Relaxed structures: R-3m Bi4Se3(0001) on I41/amd TiO2(101)

5 cells of Bi4Se3(0001) on 4 of TiO2(101), with [10-10] along [010]; the film is strained by +2.2% and −4.2% in the plane and +2.0% along its normal. The learned potential PET-MAD placed the film on the substrate, for up to three pairs of terminations. DFT then relaxed up to 6 Å on each side of the interface, with the rest of the substrate held and the rest of the film rigid, and the same atoms of each slab alone.

The strained slab of R-3m Bi4Se3(0001) alone (20 Bi and 15 Se atoms), relaxed in r2SCAN+rVV10:
35
Lattice="7.5706 0 0 -3.7853 10.2416 0 0 0 25.6" pbc="T T F"
Bi 0.669 1.212 7.247
Bi 4.454 3.262 7.248
Bi 0.668 5.311 7.249
Bi 4.454 7.358 7.25
Bi 0.669 9.406 7.248
Bi 5.761 1.214 8.982
Bi 1.975 3.263 8.982
Bi -1.81 5.311 8.983
Bi 1.975 7.359 8.983
Bi -1.81 9.407 8.983
Se 3.363 1.218 11.618
Se -0.422 3.266 11.618
Se 3.363 5.314 11.617
Se -0.422 7.362 11.618
Se 3.363 9.411 11.617
Bi 0.881 1.218 13.157
Bi 4.666 3.267 13.157
Bi 0.881 5.315 13.157
Bi 4.666 7.363 13.157
Bi 0.881 9.412 13.157
Se 5.997 1.218 14.992
Se 2.212 3.266 14.992
Se -1.574 5.314 14.992
Se 2.211 7.363 14.992
Se -1.574 9.411 14.992
Bi 3.545 1.22 16.91
Bi -0.24 3.268 16.91
Bi 3.545 5.316 16.91
Bi -0.24 7.365 16.91
Bi 3.545 9.413 16.91
Se 1.052 1.217 18.396
Se 4.837 3.265 18.396
Se 1.052 5.314 18.396
Se 4.837 7.362 18.396
Se 1.052 9.41 18.396

The interface (20 Bi, 96 O, 15 Se and 48 Ti atoms), relaxed in r2SCAN+rVV10:
179
Lattice="7.5706 0 0 -3.7853 10.2416 0 0 0 48" pbc="T T F"
O -0.004 0.949 7.189
O 3.781 0.949 7.189
O -1.897 6.07 7.189
O 1.888 6.07 7.189
O 1.89 3.062 7.822
O 5.676 3.062 7.822
O -0.002 8.183 7.822
O 3.783 8.183 7.822
Ti -0.004 2.561 8.044
Ti 3.782 2.561 8.044
Ti -1.896 7.681 8.044
Ti 1.889 7.681 8.044
O -0.003 4.516 8.593
O 3.782 4.516 8.593
Ti 1.884 4.893 8.611
Ti 5.669 4.893 8.611
O -1.896 9.636 8.593
O 1.89 9.636 8.593
Ti -0.009 10.013 8.611
Ti 3.777 10.013 8.611
O -0.002 1.625 9.553
O 3.784 1.625 9.553
O -1.895 6.746 9.553
O 1.891 6.746 9.553
O 1.891 4.502 10.65
O 5.677 4.502 10.65
O -0.001 9.622 10.65
O 3.784 9.622 10.65
Ti 0.004 1.137 11.447
Ti 3.79 1.137 11.447
Ti -1.889 6.258 11.447
Ti 1.897 6.258 11.447
O 1.893 1.54 11.573
O 5.678 1.54 11.573
O 0 6.661 11.573
O 3.785 6.661 11.573
O 0 3.019 12.129
O 3.785 3.019 12.129
O -1.893 8.139 12.129
O 1.893 8.139 12.129
Ti 1.893 3.386 12.275
Ti 5.678 3.386 12.275
Ti 0 8.506 12.275
Ti 3.785 8.506 12.275
O 0 0.108 13.008
O 3.785 0.108 13.008
O -1.893 5.229 13.008
O 1.893 5.229 13.008
O 1.893 3.053 14.179
O 5.678 3.053 14.179
O 0 8.174 14.179
O 3.785 8.174 14.179
Ti 1.893 4.897 14.913
Ti 5.678 4.897 14.913
Ti 0 10.018 14.913
Ti 3.785 10.018 14.913
O 1.893 0.143 15.059
O 5.678 0.143 15.059
O 0 5.264 15.059
O 3.785 5.264 15.059
O 0 1.62 15.646
O 3.785 1.62 15.646
O -1.893 6.74 15.646
O 1.893 6.74 15.646
Ti 1.893 1.986 15.792
Ti 5.678 1.986 15.792
Ti 0 7.107 15.792
Ti 3.785 7.107 15.792
O 1.893 3.83 16.525
O 5.678 3.83 16.525
O 0 8.951 16.525
O 3.785 8.951 16.525
O 1.893 1.654 17.697
O 5.678 1.654 17.697
O 0 6.775 17.697
O 3.785 6.775 17.697
Ti 1.893 3.498 18.43
Ti 5.678 3.498 18.43
Ti 0 8.618 18.43
Ti 3.785 8.618 18.43
O 0 3.865 18.576
O 3.785 3.865 18.576
O -1.893 8.985 18.576
O 1.893 8.985 18.576
O 0 0.221 19.163
O 3.785 0.221 19.163
O -1.893 5.341 19.163
O 1.893 5.341 19.163
Ti 1.893 0.588 19.309
Ti 5.678 0.588 19.309
Ti 0 5.708 19.309
Ti 3.785 5.708 19.309
O 1.893 2.431 20.043
O 5.678 2.431 20.043
O 0 7.552 20.043
O 3.785 7.552 20.043
O 1.893 0.255 21.214
O 5.678 0.255 21.214
O 0 5.376 21.214
O 3.785 5.376 21.214
Ti 1.893 2.099 21.947
Ti 5.678 2.099 21.947
Ti 0 7.219 21.947
Ti 3.785 7.219 21.947
O 0.002 2.453 22.071
O 3.787 2.451 22.077
O -1.893 7.575 22.076
O 1.889 7.574 22.08
O 3.782 9.06 22.642
O 1.895 3.936 22.654
O 5.679 3.936 22.658
O -0.001 9.055 22.677
Ti 0.001 4.335 22.772
Ti 3.786 4.343 22.779
Ti -1.894 9.464 22.773
Ti 1.895 9.467 22.783
O 1.897 0.984 23.574
O 5.69 0.982 23.577
O -0.009 6.098 23.568
O 3.776 6.102 23.574
O 0.016 3.847 24.667
O 3.792 3.856 24.677
O -1.949 8.983 24.666
O 1.922 8.984 24.69
Ti 1.906 0.616 25.591
Ti 5.695 0.615 25.603
O 3.798 0.989 25.619
Ti 3.763 5.727 25.593
Ti -0.017 5.753 25.566
O -1.915 6.11 25.623
O 1.885 6.115 25.633
O 0.01 0.987 25.655
Ti 3.795 2.933 26.204
Ti 0.011 2.959 26.207
Ti -1.914 8.062 26.182
Ti 1.885 8.07 26.218
O -0.017 7.57 26.333
O 1.901 2.432 26.398
O 5.691 2.441 26.395
O 3.774 7.547 26.43
O 3.75 4.547 27.03
O -0.034 4.592 27.007
O -1.832 9.674 27.02
O 1.886 9.686 27.051
Se 4.312 1.5 29.599
Se 0.621 7.591 29.624
Se 0.596 3.436 29.683
Se 4.428 5.622 29.675
Se -3.259 9.655 29.669
Bi 5.63 3.509 31.133
Bi 1.874 5.564 31.128
Bi 1.85 9.668 31.092
Bi 1.845 1.443 31.171
Bi -1.947 7.624 31.188
Se -0.552 5.559 33.035
Se 3.203 7.611 33.018
Se 6.982 1.463 33.067
Se 3.222 3.511 33.055
Se -0.555 9.655 33.111
Bi 4.504 1.462 34.925
Bi 0.719 3.511 34.925
Bi 4.504 5.559 34.925
Bi 0.719 7.607 34.925
Bi -3.066 9.656 34.925
Se 2.046 1.463 36.444
Se 5.831 3.511 36.444
Se 2.046 5.56 36.444
Se -1.739 7.608 36.444
Se 2.046 9.656 36.444
Bi -0.372 1.469 39.094
Bi 3.413 3.518 39.094
Bi -0.372 5.566 39.094
Bi 3.413 7.614 39.094
Bi -0.372 9.663 39.094
Bi 4.738 1.47 40.867
Bi 0.952 3.518 40.867
Bi 4.738 5.567 40.867
Bi 0.952 7.615 40.867
Bi -2.833 9.663 40.867

The strained slab of R-3m Bi4Se3(0001) alone (20 Bi and 15 Se atoms), relaxed in r2SCAN+rVV10:
35
Lattice="7.5706 0 0 -3.7853 10.2416 0 0 0 25.6" pbc="T T F"
Se 4.359 1.462 7.184
Se 0.573 3.511 7.184
Se 4.359 5.559 7.185
Se 0.573 7.607 7.184
Se -3.212 9.656 7.185
Bi 1.848 1.465 8.677
Bi 5.633 3.513 8.677
Bi 1.848 5.561 8.677
Bi -1.938 7.61 8.677
Bi 1.847 9.657 8.677
Se 6.992 1.46 10.586
Se 3.207 3.508 10.586
Se -0.578 5.557 10.586
Se 3.207 7.605 10.586
Se -0.579 9.654 10.586
Bi 4.496 1.459 12.451
Bi 0.711 3.507 12.451
Bi 4.496 5.555 12.451
Bi 0.711 7.604 12.451
Bi -3.075 9.652 12.451
Se 2.038 1.459 13.971
Se 5.823 3.508 13.971
Se 2.038 5.556 13.971
Se -1.748 7.604 13.971
Se 2.038 9.653 13.971
Bi -0.38 1.466 16.621
Bi 3.405 3.514 16.621
Bi -0.38 5.562 16.621
Bi 3.405 7.611 16.621
Bi -0.38 9.659 16.621
Bi 4.729 1.467 18.394
Bi 0.944 3.515 18.394
Bi 4.729 5.563 18.394
Bi 0.944 7.612 18.394
Bi -2.841 9.66 18.394
